Relaxed structures from a DFT study of interstitial H next to interstitial N in GaN (P63mc)

They can include metastable forms, forms that only their symmetry keeps from distorting, and reference structures, such as a clean host or a free molecule. Many lattices were held, and may come from another functional. Learned potentials proposed many of the starting structures, and made any amorphous part.

A supercell with the defect (78 Ga, 1 H and 79 N atoms), relaxed in r2SCAN:
158
Lattice="11.1438 -2.7574 5.1846 -1.592 -8.2721 10.3692 6.3679 -5.5148 -10.3692" pbc="T T T"
N 7.621 -6.192 -7.806
Ga 6.189 -7.367 -7.681
N 9.595 -7.376 -5.853
N 12.756 -7.357 -5.821
N 4.777 -4.592 -5.822
N 6.273 -7.386 -5.74
Ga 7.94 -6.414 -5.379
Ga 6.352 -9.204 -5.152
Ga 11.157 -6.433 -5.183
Ga 4.731 -6.424 -5.145
N 7.959 -6.433 -3.317
N 3.183 -3.701 -3.263
N 6.364 -9.205 -3.21
N 9.538 -9.194 -3.235
N 12.695 -9.189 -3.239
N 15.819 -9.177 -3.237
N 4.761 -6.43 -3.205
N 11.136 -6.429 -3.236
N 6.349 -3.664 -3.195
Ga 4.77 -10.107 -2.586
Ga 7.955 -10.113 -2.586
Ga 11.121 -10.111 -2.592
Ga 14.266 -10.108 -2.586
Ga 12.72 -7.354 -2.602
Ga 6.383 -7.344 -2.629
Ga 9.527 -7.342 -2.627
Ga 15.899 -7.341 -2.591
Ga 4.77 -4.598 -2.58
Ga 7.961 -4.613 -2.632
N 3.281 -1.892 -0.754
N 6.361 -12.869 -0.67
N 6.38 -7.362 -0.662
N 9.548 -7.36 -0.661
N 12.726 -7.36 -0.651
N 7.971 -4.61 -0.663
N 4.77 -10.109 -0.637
N 7.957 -10.124 -0.632
N 11.13 -10.119 -0.639
N 14.297 -10.108 -0.634
N 3.18 -7.349 -0.635
N 4.796 -4.614 -0.636
N 11.151 -4.601 -0.636
Ga 1.637 -0.983 -0.28
Ga 7.945 -11.958 0.002
Ga 11.139 -11.955 0.004
Ga 4.779 -11.948 0.005
Ga 14.323 -11.946 0.002
Ga 6.366 -9.193 -0.009
Ga 9.545 -9.193 -0.006
Ga 12.714 -9.193 0.004
Ga 4.791 -6.451 -0.014
Ga 7.962 -6.441 -0.014
Ga 11.136 -6.444 -0.017
Ga 14.318 -6.441 -0.024
Ga 3.208 -3.694 -0.02
Ga 6.389 -3.69 -0.013
Ga 9.551 -3.683 -0.019
H 7.59 -13.995 1.439
N 2.204 -1.029 1.542
N 9.691 -14.719 1.942
N 4.694 -11.842 1.947
N 6.375 -9.198 1.949
N 9.552 -9.199 1.949
N 3.148 -9.149 1.948
N 4.8 -6.474 1.94
N 7.973 -6.443 1.943
N 11.143 -6.448 1.937
N 3.238 -3.783 1.933
N 6.396 -3.691 1.946
N 9.559 -3.677 1.937
N 7.925 -11.983 1.973
N 11.139 -11.951 1.958
N 14.326 -11.944 1.955
N 12.728 -9.193 1.956
N 1.578 -6.411 1.951
Ga 9.56 -12.883 2.609
Ga 12.739 -12.867 2.594
Ga 7.968 -10.114 2.594
Ga 11.142 -10.113 2.595
Ga 14.32 -10.109 2.6
Ga 4.737 -10.034 2.591
Ga 6.39 -7.367 2.591
Ga 9.557 -7.36 2.591
Ga 12.736 -7.355 2.585
Ga 3.172 -7.322 2.583
Ga 4.83 -4.658 2.588
Ga 1.589 -4.578 2.597
Ga 7.981 -4.609 2.586
Ga 11.136 -4.612 2.55
Ga 3.446 -2.013 2.606
Ga 6.463 -1.854 2.597
Ga 6.241 -12.623 2.766
N 14.337 -15.627 4.548
N 12.734 -12.868 4.546
N 1.595 -10.105 4.545
N 4.769 -10.077 4.543
N 7.974 -10.093 4.546
N 11.146 -10.107 4.547
N 3.184 -7.329 4.533
N 6.377 -7.35 4.544
N 9.561 -7.345 4.546
N 12.74 -7.344 4.541
N 1.584 -4.581 4.546
N 4.785 -4.605 4.54
N 7.966 -4.598 4.538
N 11.128 -4.606 4.516
N 9.549 -12.864 4.555
N 6.353 -12.741 4.681
Ga 12.746 -14.705 5.192
Ga 4.732 -11.898 5.242
Ga 7.983 -11.915 5.231
Ga 11.147 -11.947 5.188
Ga 14.322 -11.943 5.183
Ga 3.185 -9.163 5.168
Ga 6.375 -9.185 5.185
Ga 9.56 -9.18 5.187
Ga 12.736 -9.183 5.184
Ga 1.594 -6.421 5.176
Ga 4.784 -6.437 5.187
Ga 7.965 -6.431 5.187
Ga 11.15 -6.429 5.189
Ga 3.187 -3.687 5.188
Ga 6.371 -3.682 5.181
Ga 9.548 -3.673 5.191
N 12.715 -14.694 7.142
N 11.137 -11.939 7.139
N 3.212 -9.176 7.111
N 6.378 -9.189 7.136
N 9.556 -9.18 7.138
N 1.604 -6.431 7.128
N 4.777 -6.435 7.14
N 7.955 -6.431 7.14
N 11.145 -6.401 7.141
N 7.974 -11.935 7.169
Ga 1.641 -10.134 7.695
Ga 0.009 -7.337 7.746
Ga 9.554 -12.867 7.782
Ga 12.724 -12.857 7.775
Ga 4.79 -10.102 7.781
Ga 7.967 -10.101 7.784
Ga 11.143 -10.103 7.775
Ga 3.186 -7.352 7.777
Ga 6.367 -7.354 7.78
Ga 9.549 -7.347 7.779
N 4.818 -10.119 9.726
N 7.973 -10.112 9.731
N 11.149 -10.107 9.729
N 3.177 -7.363 9.737
N 6.365 -7.355 9.734
N 9.543 -7.358 9.73
Ga 3.231 -9.214 10.345
Ga 11.145 -11.947 10.364
Ga 6.392 -9.191 10.374
Ga 9.554 -9.19 10.365
N 11.156 -11.954 12.324
N 6.427 -9.187 12.323
N 9.564 -9.185 12.314
Ga 7.995 -10.116 12.964
